Relaxed structures from a DFT study of these cases:
- an O vacancy with 2 N in place of 2 O beside it near the interface of amorphous SiO2 on amorphous InGaZnO4 (model 2)
- an O vacancy near the interface of amorphous SiO2 on amorphous InGaZnO4 (model 2)

They can include metastable forms and reference structures, such as a clean host or a free molecule. Learned potentials proposed many of the starting structures, and made any amorphous part.

A periodic cell (Ga20In20N2O147Si35Zn20, charge +4, net moment 2 μB), relaxed in r2SCAN:
244
Lattice="11 0 0 0 11 0 0 0 26.7144" pbc="T T T"
N 7.564 2.799 0.097
In 8.978 6.63 0.109
Si 6.267 8.227 0.099
O 3.178 9.158 0.057
In 10.898 9.18 0.277
Zn 9.129 1.492 0.388
O 7.001 6.831 0.623
Zn 10.767 3.788 0.842
N 7.702 3.845 0.85
O 9.476 10.687 1.019
Ga 2.484 10.637 1.095
Zn 2.554 7.593 1.217
O 5.982 8.954 1.532
O 4.177 0.37 1.612
Zn 5.038 2.165 1.559
O 9.681 7.921 1.582
O 3.982 6.384 1.676
Zn 2.233 2.597 1.822
O 1.379 9.29 1.868
O 9.688 2.663 2.114
O 1.159 4.194 2.161
O 1.53 0.911 2.264
In 8.109 9.572 2.312
O 3.801 3.366 2.616
In 5.764 6.913 2.595
Zn 10.537 0.896 2.664
Zn 10.622 6.894 2.954
O 1.525 6.968 3.038
O 6.375 2.162 3.104
In 7.95 3.648 3.053
In 2.906 5.323 3.143
Ga 4.696 10.429 3.152
O 9.511 5.172 3.437
O 7.511 7.921 3.509
O 8.944 0.076 3.659
O 6.807 5.294 3.698
Ga 1.779 8.725 3.696
O 3.658 8.979 3.693
O 6.464 10.456 3.706
In 0 3.693 3.869
Zn 4.696 2.507 4.179
O 3.957 0.688 4.427
Zn 1.95 0.888 4.38
Ga 7.353 1.028 4.381
O 4.482 6.437 4.358
Ga 8.363 6.493 4.442
O 0.196 1.771 4.498
O 0.958 10.097 4.669
O 8.486 2.546 4.83
O 10.014 7.376 4.781
O 1.552 4.748 5.059
Zn 6.986 9.028 5.14
Zn 10.079 10.963 5.228
Ga 5.69 5.331 5.37
O 4.434 3.873 5.471
Ga 3.889 7.865 5.473
O 1.987 7.906 5.613
O 7.014 6.825 5.812
O 5.218 9.126 6.043
O 6.419 1.093 6.139
Ga 2.712 3.748 6.182
In 0.333 6.484 6.162
O 8.443 9.907 6.175
O 2.47 1.897 6.272
In 4.428 0.152 6.449
O 6.919 4.377 6.475
Ga 1.167 9.552 6.516
In 9.163 3.311 6.63
O 9.492 5.378 6.676
O 0.008 0.059 6.939
O 4.376 6.679 6.957
O 2.776 10.035 7.241
Zn 6.288 2.764 7.309
Ga 7.792 5.886 7.312
Ga 0.988 1.52 7.398
O 10.909 8.398 7.449
Zn 7.761 0.332 7.522
O 0.066 3.132 7.465
Zn 5.888 7.912 7.555
Ga 9.088 8.901 7.625
O 2.866 4.216 7.964
O 8.172 2.2 8.117
O 1.229 6.156 8.067
O 7.903 7.589 8.133
Ga 3.206 6.176 8.314
O 4.658 0.632 8.504
Zn 3.529 2.513 8.837
Zn 0.896 4.344 8.77
O 8.391 10.095 8.902
O 1.827 1.475 9.03
O 5.516 3.085 9.001
O 7.414 5.2 9.031
Ga 0.725 7.794 9.205
O 5.431 8.736 9.166
In 3.62 9.765 9.152
O 2.66 7.763 9.402
O 4.394 5.848 9.743
Ga 8.695 2.539 9.919
Ga 5.816 4.66 9.903
Ga 8.84 5.882 10.031
O 10.261 7.025 9.968
O 10.111 1.391 10.05
O 0.537 9.494 10.077
Zn 9.85 10.477 10.182
In 7.054 8.812 10.433
In 5.343 1.274 10.498
Ga 0.814 1.904 10.495
O 9.431 4.167 10.473
O 1.152 3.776 10.702
O 3.785 2.611 10.811
O 3.549 10.634 11.026
O 7.395 1.962 11.107
Ga 3.923 7.03 11.156
O 7.984 6.988 11.231
O 6.107 10.529 11.372
Ga 2.832 3.868 11.642
O 8.743 9.631 11.62
O 6.059 4.676 11.71
In 1.655 10.062 11.737
O 5.482 7.817 11.936
Zn 10.631 4.487 12.029
O 0.989 1.057 12.085
O 3.159 5.619 12.193
O 2.854 8.225 12.164
In 9.728 7.876 12.308
In 7.567 0.226 12.634
Zn 7.027 3.284 12.645
O 10.953 6.252 12.602
In 4.476 9.616 12.763
In 6.812 6.291 12.864
Zn 1.614 6.977 13.08
O 0.422 8.962 13.266
O 2.592 3.366 13.382
O 6.193 1.826 13.534
O 8.168 4.612 13.526
O 10.428 3.364 13.666
O 2.526 10.403 13.775
O 9.055 0.666 13.869
In 1.032 1.991 13.93
O 8.309 7.437 13.892
O 5.759 10.445 14.163
In 3.539 4.955 14.279
O 5.349 6.098 14.422
Si 1.218 9.765 14.475
Si 9.232 3.992 14.612
Si 5.677 0.947 14.813
O 2.223 6.425 14.955
O 0.244 10.985 14.969
Si 9.598 10.915 15.166
O 4.2 1.393 15.303
O 9.034 9.423 15.321
Si 8.243 8.027 15.404
O 8.372 2.939 15.48
O 4.081 8.123 15.595
O 9.876 4.986 15.724
Si 5.362 7.133 15.716
O 1.504 8.823 15.738
O 1.724 2.393 15.756
O 6.656 8.062 15.762
Si 2.566 7.642 15.992
O 6.675 1.074 16.087
O 3.97 3.873 16.15
Si 3.234 2.312 16.207
O 9.275 0.706 16.528
Si 8.062 1.773 16.551
O 8.907 7.188 16.591
O 5.161 6.125 16.967
Si 9.428 5.749 17.085
Si 4.696 4.654 17.443
O 2.538 7.273 17.543
O 3.228 1.904 17.756
O 5.943 3.799 17.934
O 8.27 4.977 17.914
O 8.028 2.34 18.059
O 10.639 6.004 18.115
O 0.808 0.696 18.333
Si 7.441 3.754 18.553
O 3.599 4.735 18.603
Si 2.058 1.653 18.841
Si 2.562 7.78 19.078
O 9.829 9.685 19.058
O 2.961 9.335 19.215
O 1.401 3.028 19.378
Si 10.86 10.925 19.411
Si 10.866 6.441 19.656
O 1.126 7.436 19.718
O 2.88 0.887 20.026
O 3.635 6.964 19.951
Si 3.755 5.374 20.089
O 9.962 1.015 20.244
O 7.407 3.809 20.178
O 9.646 7.31 20.299
Si 9.252 8.873 20.381
Si 2.516 10.356 20.399
O 0.103 5.08 20.518
O 0.919 10.289 20.473
O 5.231 5.149 20.629
Si 1.239 3.938 20.698
O 7.651 8.929 20.753
O 2.647 4.679 21.03
Si 6.371 4.292 21.316
Si 9.408 0.405 21.64
O 9.793 9.8 21.644
O 7.782 0.401 21.767
O 3.11 9.935 21.832
O 0.9 2.959 21.941
Si 7.247 9.877 22.023
O 5.684 3.059 22.108
O 5.671 9.798 22.246
O 7.064 5.287 22.389
Si 4.284 10.35 22.831
O 10.062 1.203 22.871
O 4.332 0.957 22.969
Si 0.197 2.29 23.197
Si 4.999 2.337 23.352
O 7.964 9.484 23.457
O 9.173 5.586 23.839
Si 7.567 5.651 23.843
O 3.874 3.288 24.115
O 10.496 3.422 24.109
O 1.271 1.563 24.188
O 0.767 5.759 24.339
O 4.009 9.758 24.307
O 7.346 7.15 24.407
O 6.159 2.121 24.511
Si 10.413 4.93 24.587
O 2.808 7.429 24.71
Si 8.11 8.565 24.726
O 6.867 4.663 24.952
Si 1.845 6.336 25.401
O 9.569 8.217 25.432
Si 3.74 8.592 25.365
Si 6.393 3.271 25.6
Si 3.468 3.583 25.645
Si 1.183 1.468 25.787
O 5.087 7.821 25.822
O 2.727 4.991 25.869
O 7.301 9.193 26.01
O 10.047 4.989 26.214
O 2.511 2.396 26.347
O 1.296 10.942 26.328
O 10.887 2.149 26.457
O 4.941 3.398 26.471
O 1.104 7.081 26.652

A periodic cell (Ga20In20N2O147Si35Zn20, charge +2), relaxed in r2SCAN:
244
Lattice="11 0 0 0 11 0 0 0 26.7144" pbc="T T T"
Si 6.41 8.26 0.047
O 3.393 9.133 0.134
In 10.852 8.907 0.229
Zn 9.089 1.368 0.336
N 7.347 2.346 0.268
In 8.471 5.749 0.269
Zn 10.86 3.59 0.66
O 6.713 6.756 0.654
N 7.316 3.853 0.839
O 9.611 10.549 1.093
Ga 2.545 10.599 1.079
Zn 2.59 7.611 1.193
Zn 5.836 1.464 1.313
O 9.518 7.498 1.319
O 6.149 9.114 1.406
O 4.288 0.342 1.659
Zn 2.425 2.582 1.713
O 3.915 6.377 1.707
O 1.398 9.234 1.832
O 9.738 2.561 2.029
O 1.13 4.117 2.044
O 1.637 0.897 2.225
In 8.146 9.469 2.263
Zn 10.594 0.757 2.515
In 5.708 6.824 2.577
Zn 10.535 6.75 2.781
O 3.645 3.442 2.858
In 7.905 3.546 2.883
In 2.788 5.303 3.132
O 1.418 6.917 3.067
O 6.41 2.011 3.164
Ga 4.696 10.381 3.221
O 9.461 5.051 3.406
O 7.459 7.843 3.452
O 8.936 -0.001 3.64
In 10.964 3.557 3.71
O 6.793 5.222 3.689
Ga 1.745 8.669 3.657
O 3.646 8.909 3.696
O 6.452 10.369 3.775
Zn 4.721 2.479 4.065
Zn 1.979 0.86 4.293
O 3.947 0.647 4.449
Ga 7.394 0.943 4.41
O 0.221 1.68 4.445
O 4.459 6.351 4.401
Ga 8.328 6.411 4.356
O 0.967 10.049 4.645
O 9.977 7.274 4.696
O 8.524 2.5 4.784
O 1.509 4.682 5.068
Zn 6.981 8.952 5.13
Zn 10.124 0.013 5.159
Ga 5.724 5.24 5.321
Ga 3.875 7.811 5.472
O 4.564 3.719 5.609
O 1.968 7.86 5.626
O 7.02 6.797 5.789
Ga 2.752 3.706 6.122
In 0.327 6.425 6.084
O 5.191 9.089 6.054
O 6.411 1.066 6.163
O 8.411 9.898 6.167
O 2.474 1.869 6.299
In 4.414 0.131 6.446
O 7.007 4.359 6.457
Ga 1.152 9.516 6.485
In 9.121 3.322 6.577
O 9.541 5.375 6.817
O 10.994 0.03 6.915
O 4.339 6.692 7.008
Zn 6.197 2.785 7.224
Ga 7.806 5.904 7.293
O 2.746 10.014 7.25
Ga 0.971 1.496 7.372
O 10.881 8.384 7.447
Zn 7.755 0.347 7.5
O 10.997 3.07 7.488
Zn 5.854 7.902 7.565
Ga 9.07 8.913 7.596
O 2.819 4.206 7.925
O 8.139 2.216 8.105
O 1.209 6.177 8.074
O 7.886 7.605 8.138
Ga 3.16 6.155 8.316
O 4.608 0.638 8.511
Zn 0.852 4.339 8.684
Zn 3.479 2.514 8.801
O 8.37 10.105 8.897
O 1.783 1.459 9.033
O 5.489 3.098 8.969
O 7.348 5.247 9.022
Ga 0.685 7.789 9.19
O 5.393 8.746 9.177
In 3.58 9.777 9.152
O 2.634 7.761 9.476
O 4.314 5.82 9.771
Ga 8.659 2.577 9.876
Ga 5.768 4.671 9.886
Ga 8.782 5.922 10.004
O 10.238 7.036 10.022
O 10.059 1.42 10.092
O 0.5 9.493 10.088
Zn 9.831 10.502 10.152
In 7.032 8.864 10.407
In 5.325 1.319 10.455
Ga 0.773 1.939 10.476
O 9.36 4.207 10.486
O 1.111 3.811 10.683
O 3.753 2.65 10.789
O 3.51 10.647 11.034
O 7.366 2.006 11.095
Ga 3.836 7.085 11.129
O 7.937 7.035 11.219
O 6.077 10.576 11.37
Ga 2.799 3.916 11.611
O 8.715 9.676 11.616
O 6.029 4.708 11.702
In 1.614 10.092 11.742
O 5.415 7.851 11.927
Zn 10.597 4.535 12
O 0.956 1.096 12.076
O 3.096 5.666 12.198
O 2.806 8.27 12.221
In 9.697 7.904 12.274
In 7.56 0.29 12.599
Zn 7.022 3.335 12.626
O 10.905 6.28 12.659
In 6.755 6.342 12.842
In 4.449 9.662 12.756
Zn 1.568 7.017 13.105
O 0.36 9.017 13.28
O 2.573 3.402 13.36
O 6.198 1.878 13.537
O 8.129 4.672 13.549
O 10.395 3.422 13.672
O 2.463 10.473 13.792
O 9.009 0.735 13.884
In 1.001 2.036 13.906
O 8.259 7.497 13.875
O 5.708 10.503 14.179
In 3.491 4.997 14.273
O 5.301 6.14 14.425
Si 1.161 9.819 14.483
Si 9.206 4.056 14.623
Si 5.653 1.012 14.808
O 0.186 0.033 15
O 2.188 6.46 14.996
Si 9.539 10.979 15.183
O 4.171 1.482 15.268
O 8.959 9.493 15.325
Si 8.202 8.079 15.388
O 8.35 3.009 15.508
O 4.042 8.166 15.619
O 1.684 2.467 15.731
O 9.857 5.042 15.747
Si 5.32 7.172 15.719
O 1.462 8.867 15.739
O 6.619 8.093 15.766
Si 2.525 7.692 16.018
O 6.623 1.166 16.109
Si 3.191 2.365 16.191
O 3.918 3.931 16.187
O 9.21 0.765 16.55
Si 8.016 1.855 16.583
O 8.897 7.255 16.57
O 5.128 6.171 16.976
Si 9.393 5.818 17.097
Si 4.662 4.708 17.472
O 2.49 7.358 17.579
O 3.167 1.882 17.715
O 8.207 5.065 17.899
O 5.909 3.854 17.969
O 7.996 2.433 18.094
O 10.569 6.067 18.169
O 0.704 0.781 18.433
Si 7.406 3.851 18.596
O 3.607 4.809 18.662
Si 2.014 1.71 18.835
Si 2.507 7.846 19.125
O 9.86 9.708 19.177
O 1.428 3.146 19.285
O 2.853 9.411 19.272
Si 10.797 0.008 19.549
Si 10.825 6.463 19.722
O 1.089 7.455 19.771
O 2.861 0.972 20.013
O 3.608 7.044 19.977
O 7.391 3.993 20.215
Si 3.748 5.456 20.151
O 9.814 1.014 20.386
O 9.632 7.339 20.405
O 0.08 5.077 20.541
Si 9.259 8.915 20.499
Si 2.486 10.463 20.461
O 0.893 10.451 20.615
Si 1.247 3.951 20.674
O 5.207 5.266 20.744
O 7.65 9.014 20.773
O 2.617 4.742 21.05
Si 6.4 4.46 21.422
Si 9.387 0.42 21.849
O 0.967 2.811 21.785
O 9.798 9.812 21.788
O 3.125 10.069 21.867
O 7.787 0.319 22.134
O 5.809 3.198 22.221
Si 7.217 9.775 22.16
O 5.631 9.768 22.307
O 7.069 5.492 22.499
O 4.492 1.066 22.908
Si 4.304 10.475 22.874
O 10.08 1.361 22.966
Si 0.431 2.236 23.179
Si 5.058 2.458 23.44
O 9.352 4.975 23.531
O 7.821 9.014 23.457
Si 7.862 5.464 23.887
O 3.788 3.339 24.025
O 1.41 1.302 24.081
O 0.312 3.505 24.164
O 0.707 6.085 24.249
O 3.938 9.967 24.36
Si 10.634 4.905 24.5
O 6.081 2.273 24.678
O 2.942 7.526 24.714
O 8.147 6.827 24.775
Si 8.528 8.463 24.773
O 7.144 4.565 25.032
O 10.061 8.762 25.049
Si 1.868 6.474 25.315
Si 3.855 8.712 25.358
Si 3.436 3.679 25.568
O 5.341 8.099 25.578
Si 1.262 1.371 25.7
O 2.624 5.065 25.727
Si 6.412 3.354 25.907
O 10.174 4.888 26.082
O 7.722 8.962 26.112
O 10.857 1.935 26.296
O 2.464 2.472 26.266
O 1.508 10.906 26.297
O 4.84 3.667 26.408
O 1.192 7.159 26.621

A periodic cell (Ga20In20N2O147Si35Zn20), relaxed in r2SCAN:
244
Lattice="11 0 0 0 11 0 0 0 26.7144" pbc="T T T"
N 7.562 3.176 0.061
O 1.104 6.992 0.119
O 3.438 9.073 0.115
In 10.693 9.304 0.216
Zn 8.828 1.755 0.265
In 8.214 5.204 0.353
Zn 0.018 3.449 0.751
O 6.572 6.596 0.836
O 6.633 9.303 0.752
O 9.31 10.903 0.825
Zn 4.928 10.021 1.128
Ga 2.238 10.687 1.155
O 3.845 0.529 1.353
Zn 2.639 7.722 1.47
Zn 0.161 5.987 1.63
O 3.81 6.204 1.711
Zn 3.017 2.228 1.8
O 1.225 9.289 1.754
O 9.81 2.679 2.139
O 1.182 4.248 2.085
N 9.256 5.584 2.124
O 1.359 1.052 2.23
O 9.815 8.466 2.179
Zn 10.384 0.816 2.336
In 8.062 9.789 2.328
O 4.421 8.773 2.632
In 5.529 6.843 2.692
O 1.348 6.933 2.93
O 3.57 3.364 3.149
In 8.323 3.921 3.203
Ga 8.976 7.041 3.236
In 2.788 5.335 3.278
O 7.35 7.92 3.461
Ga 0.398 8.443 3.451
O 9.093 0.092 3.601
O 6.997 2.377 3.572
O 6.442 5.048 3.567
O 6.511 10.589 3.604
Zn 5.303 3.126 3.749
In 0.39 3.354 3.817
Ga 4.802 9.983 3.918
Zn 1.865 0.521 4.123
O 3.709 0.318 4.46
O 4.345 6.377 4.544
Ga 7.448 0.909 4.573
O 10.189 7.358 4.623
O 0.772 9.853 4.592
O 9.746 4.188 4.721
O 0.586 1.691 4.952
O 1.716 4.684 5.146
Zn 10.194 0.15 5.255
Ga 5.833 5.311 5.337
Zn 6.964 8.568 5.346
O 4.989 9.051 5.54
O 4.773 3.785 5.717
O 8.757 1.372 5.829
O 1.887 7.715 5.765
Ga 3.728 7.672 5.78
In 0.305 6.292 6.123
O 8.311 9.652 6.139
O 6.216 1.041 6.219
Ga 2.975 3.742 6.206
O 6.673 6.79 6.212
O 7.294 4.291 6.284
In 4.246 0.341 6.518
In 9.276 3.253 6.549
Ga 1.187 9.398 6.461
O 2.768 1.929 6.648
O 0.172 10.924 6.991
Zn 6.234 2.861 7.173
Ga 7.939 5.822 7.199
O 2.856 9.834 7.193
Ga 1.044 1.494 7.338
O 9.725 5.34 7.268
O 4.138 6.718 7.275
Zn 7.833 0.457 7.382
O 10.909 8.347 7.5
Ga 9.131 8.924 7.583
O 0.028 2.994 7.653
O 2.865 4.224 7.976
Zn 5.819 7.122 8.141
O 8.059 2.366 8.178
O 1.102 6.15 8.28
O 8.305 7.433 8.289
Ga 2.965 6.022 8.484
O 4.556 0.564 8.62
Zn 3.358 2.499 8.803
Zn 0.168 4.521 8.829
O 8.405 10.173 8.816
O 5.458 3.073 8.944
O 6.97 5.522 8.936
O 5.544 8.74 9.037
O 1.734 1.358 9.107
In 3.662 9.683 9.131
Ga 0.653 7.843 9.251
O 2.595 7.802 9.617
Ga 8.695 6.238 9.774
Ga 8.585 2.718 9.87
Ga 5.62 4.609 9.923
O 4.222 5.83 9.878
O 0.459 9.566 10.087
Zn 9.845 10.611 10.069
O 9.349 4.448 10.195
O 9.931 1.535 10.259
O 10.331 7.065 10.273
In 7.078 9.052 10.336
In 5.293 1.364 10.421
Ga 0.698 1.963 10.452
O 3.757 2.75 10.788
O 0.98 3.821 10.774
O 3.524 10.554 11.046
O 7.326 2.16 11.141
O 7.861 7.173 11.146
Ga 3.691 7.109 11.201
O 6.093 10.658 11.37
Ga 2.681 3.903 11.62
O 8.735 9.778 11.57
O 5.954 4.741 11.731
In 1.601 10.114 11.714
Zn 10.49 4.682 11.909
O 5.29 7.877 11.928
O 0.952 1.109 12.056
O 2.936 5.664 12.224
In 9.668 7.957 12.232
O 2.696 8.26 12.352
In 7.636 0.429 12.488
Zn 6.897 3.391 12.711
In 6.692 6.425 12.747
In 4.401 9.662 12.778
O 10.737 6.285 12.879
Zn 1.438 7 13.148
O 0.284 9.081 13.268
O 2.571 3.365 13.382
O 6.166 1.839 13.537
O 8.068 4.735 13.548
O 10.327 3.455 13.595
O 8.16 7.575 13.814
O 2.431 10.508 13.797
O 9.026 0.737 13.872
In 0.922 2.065 13.857
In 3.459 5.009 14.224
O 5.613 10.454 14.229
O 5.274 6.142 14.396
Si 1.134 9.832 14.458
Si 9.163 4.075 14.571
Si 5.602 0.968 14.792
O 0.172 0.023 15.034
O 2.149 6.421 15.026
Si 9.533 10.96 15.162
O 4.135 1.481 15.265
Si 8.152 8.085 15.344
O 8.917 9.493 15.336
O 8.289 2.99 15.409
O 4.01 8.155 15.613
O 1.597 2.423 15.71
Si 5.285 7.157 15.693
O 1.432 8.851 15.701
O 9.828 4.973 15.77
O 6.587 8.069 15.798
Si 2.491 7.681 15.993
O 6.593 1.124 16.081
Si 3.111 2.347 16.142
O 3.817 3.922 16.142
O 9.193 0.761 16.516
Si 7.99 1.831 16.485
O 8.887 7.23 16.488
O 5.075 6.146 16.945
Si 9.33 5.803 17.07
Si 4.593 4.679 17.402
O 2.45 7.362 17.562
O 3.094 1.862 17.676
O 5.836 3.787 17.844
O 8.096 5.078 17.838
O 7.988 2.422 17.986
O 10.448 6.065 18.208
O 0.65 0.737 18.451
Si 7.333 3.804 18.462
O 3.561 4.786 18.615
Si 1.959 1.688 18.806
Si 2.471 7.839 19.101
O 1.378 3.127 19.258
O 2.834 9.4 19.262
O 9.784 9.689 19.303
Si 10.764 10.98 19.594
Si 10.787 6.457 19.743
O 1.05 7.454 19.741
O 2.818 0.964 19.991
O 3.563 7.026 19.954
O 7.3 3.817 20.074
Si 3.729 5.437 20.094
O 9.826 1.023 20.429
O 0.081 5.068 20.545
O 9.651 7.332 20.519
Si 2.471 10.453 20.451
O 5.218 5.274 20.627
O 0.88 10.406 20.631
Si 1.238 3.928 20.655
Si 9.26 8.899 20.662
O 2.623 4.706 21.012
O 7.676 8.935 21.046
Si 6.298 4.274 21.252
O 0.971 2.778 21.755
O 3.14 10.066 21.842
Si 9.376 0.473 21.899
O 5.489 3.04 21.901
O 9.804 9.859 21.915
O 7.767 0.387 22.112
O 7.108 5.109 22.348
Si 7.226 9.849 22.337
O 5.636 9.776 22.352
Si 4.275 10.4 22.92
O 10.048 1.446 22.993
O 4.446 0.978 23.114
Si 0.453 2.245 23.178
Si 4.962 2.469 23.312
O 8.481 6.982 23.625
O 9.284 4.608 23.705
Si 7.925 5.467 23.662
O 7.772 9.406 23.808
O 3.72 3.336 23.938
O 1.394 1.238 24.038
O 0.477 3.528 24.145
O 3.892 9.748 24.33
O 6.206 2.544 24.36
O 0.56 6.084 24.379
Si 8.713 8.311 24.546
Si 10.607 4.788 24.612
O 2.853 7.386 24.856
O 6.995 5.058 24.979
O 10.15 8.833 25.011
Si 3.872 8.528 25.372
Si 3.394 3.639 25.508
Si 1.742 6.379 25.47
O 5.397 7.948 25.52
Si 6.407 3.545 25.632
Si 1.246 1.365 25.661
O 2.489 4.944 25.746
O 8.058 7.778 25.952
O 10.872 1.981 26.241
O 2.527 2.369 26.187
O 4.865 3.777 26.209
O 10.194 4.794 26.186
O 1.353 10.858 26.252
Si 6.591 7.907 26.611

A periodic cell (Ga20In20N2O147Si35Zn20, charge +3, net moment 1 μB), relaxed in r2SCAN:
244
Lattice="11 0 0 0 11 0 0 0 26.7144" pbc="T T T"
Si 6.365 8.31 0.058
O 3.34 9.102 0.128
N 7.607 2.811 0.164
In 10.875 8.922 0.237
In 8.539 5.968 0.254
Zn 9.103 1.423 0.422
O 6.694 6.808 0.644
Zn 10.853 3.635 0.715
N 7.803 3.958 0.901
Ga 2.503 10.569 1.091
O 9.556 10.586 1.095
Zn 2.593 7.559 1.214
O 9.589 7.503 1.327
O 6.065 9.123 1.437
Zn 5.114 2.152 1.528
O 4.178 0.379 1.624
O 3.967 6.328 1.684
Zn 2.297 2.517 1.758
O 1.357 9.213 1.838
O 9.833 2.553 2.104
O 1.201 4.116 2.091
O 1.565 0.851 2.277
In 8.066 9.592 2.275
Zn 10.577 0.733 2.574
O 3.829 3.323 2.604
In 5.73 6.904 2.578
Zn 10.608 6.756 2.794
In 8.008 3.567 2.993
O 1.5 6.903 3.043
O 6.389 2.121 3.116
In 2.88 5.26 3.117
Ga 4.694 10.417 3.145
O 7.498 7.91 3.44
O 9.544 5.074 3.468
O 6.843 5.268 3.647
O 8.926 0.059 3.662
Ga 1.754 8.663 3.67
O 3.654 8.942 3.661
O 6.443 10.427 3.746
In 0.035 3.575 3.782
Zn 4.706 2.473 4.161
Zn 1.965 0.829 4.336
Ga 8.374 6.472 4.349
O 3.946 0.66 4.432
Ga 7.354 0.997 4.391
O 4.495 6.397 4.369
O 0.244 1.715 4.565
O 0.954 10.051 4.646
O 10.029 7.334 4.674
O 8.506 2.508 4.824
O 1.595 4.684 5.013
Zn 6.989 8.99 5.13
Zn 10.097 0.027 5.203
Ga 5.764 5.286 5.287
O 4.514 3.822 5.502
Ga 3.892 7.839 5.463
O 1.983 7.879 5.604
O 7.055 6.82 5.751
O 5.208 9.116 6.041
O 6.394 1.103 6.148
In 0.324 6.473 6.1
Ga 2.761 3.736 6.159
O 8.421 9.927 6.169
O 2.536 1.888 6.328
O 6.982 4.381 6.448
In 4.411 0.15 6.452
Ga 1.153 9.536 6.49
In 9.155 3.344 6.599
O 9.53 5.403 6.768
O 0.012 0.047 6.933
O 4.352 6.72 6.989
O 2.757 10.018 7.241
Zn 6.261 2.796 7.272
Ga 7.8 5.926 7.283
Ga 0.993 1.519 7.364
O 10.879 8.396 7.432
Zn 7.75 0.359 7.503
O 0.051 3.118 7.454
Zn 5.849 7.939 7.577
Ga 9.066 8.928 7.609
O 2.853 4.235 7.944
O 1.216 6.184 8.048
O 8.157 2.229 8.102
O 7.855 7.63 8.108
Ga 3.176 6.194 8.312
O 4.628 0.638 8.518
Zn 0.882 4.358 8.713
Zn 3.498 2.519 8.809
O 8.365 10.118 8.9
O 1.797 1.477 9.028
O 5.496 3.109 8.976
O 7.364 5.252 9.009
Ga 0.687 7.801 9.188
O 5.384 8.752 9.199
In 3.575 9.789 9.161
O 2.626 7.775 9.448
O 4.342 5.856 9.759
Ga 8.661 2.57 9.896
Ga 5.779 4.686 9.884
Ga 8.788 5.914 10.015
O 10.223 7.045 9.973
O 10.071 1.422 10.066
O 0.5 9.501 10.085
Zn 9.827 10.505 10.166
In 7.023 8.86 10.433
In 5.317 1.309 10.481
Ga 0.781 1.936 10.474
O 9.369 4.201 10.482
O 1.119 3.81 10.681
O 3.761 2.655 10.792
O 3.511 10.66 11.039
O 7.364 1.996 11.099
Ga 3.865 7.079 11.145
O 7.943 7.03 11.224
O 6.074 10.57 11.391
Ga 2.803 3.912 11.619
O 8.713 9.675 11.622
O 6.035 4.711 11.696
In 1.615 10.088 11.744
O 5.431 7.852 11.948
Zn 10.601 4.53 12.002
O 0.952 1.09 12.071
O 3.113 5.66 12.197
O 2.816 8.268 12.2
In 9.692 7.908 12.291
In 7.552 0.281 12.627
Zn 7.008 3.329 12.63
O 10.915 6.288 12.614
In 4.446 9.662 12.772
In 6.762 6.333 12.857
Zn 1.575 7.014 13.094
O 0.371 9.003 13.282
O 2.564 3.397 13.363
O 6.182 1.874 13.54
O 8.13 4.666 13.533
O 10.396 3.424 13.662
O 2.469 10.458 13.79
O 9.027 0.745 13.874
In 0.989 2.03 13.903
O 8.263 7.488 13.885
O 5.717 10.499 14.19
In 3.491 4.984 14.281
O 5.306 6.118 14.436
Si 1.167 9.807 14.488
Si 9.204 4.053 14.612
Si 5.647 1.009 14.819
O 0.19 0.019 14.997
O 2.184 6.455 14.976
Si 9.542 10.982 15.177
O 4.161 1.462 15.281
O 8.933 9.506 15.306
Si 8.206 8.079 15.395
O 8.349 3.004 15.492
O 4.045 8.145 15.63
O 1.668 2.448 15.729
O 9.85 5.047 15.728
Si 5.321 7.146 15.734
O 1.469 8.859 15.745
O 6.627 8.058 15.789
Si 2.523 7.673 16.015
O 6.624 1.17 16.112
Si 3.172 2.344 16.196
O 3.899 3.909 16.19
O 9.214 0.767 16.544
Si 8.021 1.857 16.576
O 8.944 7.279 16.57
O 5.109 6.146 16.989
Si 9.385 5.819 17.08
Si 4.641 4.681 17.478
O 2.47 7.307 17.569
O 3.134 1.862 17.72
O 8.156 5.088 17.84
O 5.887 3.827 17.976
O 8.01 2.451 18.081
O 10.548 6.007 18.177
O 0.667 0.746 18.422
Si 7.397 3.864 18.564
O 3.581 4.768 18.667
Si 1.974 1.677 18.831
Si 2.481 7.8 19.112
O 2.826 9.367 19.245
O 9.804 9.675 19.167
O 1.383 3.103 19.301
Si 10.758 10.966 19.53
Si 10.8 6.422 19.723
O 1.062 7.418 19.761
O 2.816 0.929 20.008
O 3.575 7.003 19.98
O 7.407 4.028 20.184
Si 3.714 5.415 20.154
O 9.787 0.979 20.379
O 9.603 7.298 20.399
Si 2.445 10.413 20.432
Si 9.221 8.87 20.488
O 0.053 5.046 20.561
O 0.852 10.389 20.589
Si 1.213 3.915 20.685
O 5.17 5.219 20.759
O 7.612 8.95 20.786
O 2.591 4.694 21.059
Si 6.415 4.466 21.39
Si 9.345 0.376 21.829
O 0.933 2.787 21.813
O 9.755 9.771 21.779
O 3.089 10.01 21.836
O 7.739 0.282 22.103
O 5.887 3.172 22.204
Si 7.183 9.733 22.157
O 5.599 9.686 22.334
O 7.077 5.524 22.452
O 4.49 1.006 22.826
Si 4.26 10.408 22.845
O 10.038 1.295 22.966
Si 0.371 2.191 23.185
Si 5.126 2.356 23.351
O 7.806 9.03 23.484
O 9.313 5.021 23.596
Si 7.811 5.512 23.869
O 1.374 1.286 24.099
O 3.938 3.254 24.068
O 0.183 3.438 24.184
O 0.78 5.964 24.274
O 3.849 9.955 24.34
Si 10.615 4.877 24.534
O 6.217 2.078 24.557
O 2.974 7.459 24.723
O 8.075 6.848 24.81
Si 8.494 8.489 24.805
O 6.955 4.606 24.931
O 10.038 8.711 25.088
Si 1.931 6.386 25.339
Si 3.819 8.703 25.35
Si 6.479 3.234 25.647
Si 3.5 3.566 25.588
O 5.335 8.169 25.558
Si 1.239 1.344 25.715
O 2.761 4.986 25.745
O 10.17 4.906 26.119
O 7.704 8.998 26.153
O 2.509 2.393 26.268
O 1.437 10.87 26.318
O 10.889 1.967 26.363
O 4.969 3.394 26.44
O 1.227 7.069 26.629
